Relaxed surfaces of ZrSe5 (Cmcm)

Miller indices refer to the conventional cell with roughly a = 3.7 Å, b = 15.0 Å, c = 12.6 Å. A slab's termination, or an adsorbate's site, needn't be the most stable one. Unless it was free, the lattice is the bulk crystal's, which may come from another functional.

A (010) slab (10 Se and 2 Zr atoms), relaxed in RPBE:
12
Lattice="3.7088 0 0 0 12.3409 0 0 0 20.2899" pbc="T T F"
Se 0 8.059 7.38
Se 0 10.452 7.38
Zr 1.854 9.256 9.025
Se 1.854 3.085 9.202
Se 0 0.775 9.715
Se 0 5.396 9.715
Se 1.854 6.945 10.575
Se 1.854 11.566 10.575
Se 0 9.256 11.088
Zr 0 3.085 11.265
Se 1.854 1.889 12.91
Se 1.854 4.282 12.91

A (010) slab with N added as an adsorbate (1 N, 20 Se and 4 Zr atoms, net moment 0.7 μB), relaxed in RPBE with the first 12 atoms held:
25
Lattice="7.4177 0 0 0 12.3409 0 0 0 20.2899" pbc="T T F"
Se 0 8.059 6.13
Se 3.709 8.059 6.13
Se 0 10.452 6.13
Se 3.709 10.452 6.13
Zr 1.854 9.256 7.775
Zr 5.563 9.256 7.775
Se 1.854 3.085 7.952
Se 5.563 3.085 7.952
Se 0 0.775 8.465
Se 3.709 0.775 8.465
Se 0 5.396 8.465
Se 3.709 5.396 8.465
Se 1.855 6.956 9.334
Se 5.568 6.97 9.3
Se 5.567 11.542 9.299
Se 1.854 11.555 9.334
Se 0.001 9.256 9.84
Se 3.707 9.256 9.841
Zr 3.722 3.085 10.058
Zr 7.359 3.086 10.128
Se 5.531 1.554 11.539
Se 5.532 4.618 11.54
Se 1.883 1.897 11.716
Se 1.883 4.277 11.714
N 6.379 3.085 12.276

A (010) slab with N added as an adsorbate (1 N, 20 Se and 4 Zr atoms), relaxed in RPBE with the first 12 atoms held:
25
Lattice="7.4177 0 0 0 12.3409 0 0 0 20.2899" pbc="T T F"
Se 0 8.059 6.13
Se 3.709 8.059 6.13
Se 0 10.452 6.13
Se 3.709 10.452 6.13
Zr 1.854 9.256 7.775
Zr 5.563 9.256 7.775
Se 1.854 3.085 7.952
Se 5.563 3.085 7.952
Se 0 0.775 8.465
Se 3.709 0.775 8.465
Se 0 5.396 8.465
Se 3.709 5.396 8.465
Se 1.852 11.64 9.249
Se 5.568 6.916 9.324
Se 5.561 11.39 9.428
N 1.863 8.161 9.576
Se 3.824 9.53 9.889
Se 7.295 9.525 9.89
Zr 3.711 3.046 10.003
Zr 7.416 3.047 10.003
Se 1.868 6.489 9.989
Se 1.855 1.658 11.507
Se 5.563 4.29 11.622
Se 5.563 1.896 11.689
Se 1.855 4.028 11.837

A (010) slab (20 Se and 4 Zr atoms), relaxed in RPBE with the first 12 atoms held:
24
Lattice="7.4177 0 0 0 12.3409 0 0 0 20.2899" pbc="T T F"
Se 0 8.059 6.13
Se 3.709 8.059 6.13
Se 0 10.452 6.13
Se 3.709 10.452 6.13
Zr 1.854 9.256 7.775
Zr 5.563 9.256 7.775
Se 1.854 3.085 7.952
Se 5.563 3.085 7.952
Se 0 0.775 8.465
Se 3.709 0.775 8.465
Se 0 5.396 8.465
Se 3.709 5.396 8.465
Se 1.855 6.946 9.323
Se 5.563 6.946 9.323
Se 1.854 11.565 9.323
Se 5.563 11.567 9.322
Se 0.001 9.254 9.837
Se 3.709 9.256 9.837
Zr 0 3.085 10.015
Zr 3.709 3.085 10.014
Se 1.854 1.888 11.659
Se 5.563 1.888 11.656
Se 1.854 4.283 11.658
Se 5.563 4.281 11.656
